Relaxed point defects in N7Al3C3 (R3)

Each is one defect in a periodic cell, named by the atoms that it adds and removes. Nearby atoms may have rearranged, and its site needn't be the most stable one. Unless it was free, the lattice is the bulk crystal's, which may come from another functional.

One interstitial He atom (Al6C6HeN14), relaxed in r2SCAN with the lattice free:
27
Lattice="-0.0068 -0.0063 -6.3909 -6.9699 4.0249 -2.1337 6.9646 4.0235 -2.119" pbc="T T T"
N -2.298 6.583 -9.093
C -3.32 5.872 -8.901
N -4.279 5.231 -8.644
N 6.882 4.018 -8.484
C -0.348 3.884 -7.838
N -0.422 5.036 -7.59
Al -1.244 6.702 -7.482
N -4.684 2.828 -6.953
C -3.564 2.282 -6.764
N -2.533 1.763 -6.512
Al -0.675 1.666 -6.412
He 2.086 4.043 -6.442
N -2.3 6.59 -5.892
C -3.332 5.893 -5.704
N -4.298 5.258 -5.456
Al -5.31 3.699 -5.348
N 6.881 4.021 -5.289
N -0.244 2.645 -4.827
C -0.33 3.888 -4.643
N -0.393 5.043 -4.397
Al -1.233 6.703 -4.288
N -4.676 2.844 -3.762
C -3.555 2.301 -3.572
N -2.526 1.778 -3.318
Al -0.671 1.671 -3.216
Al -5.304 3.695 -2.15
N -0.241 2.647 -1.63
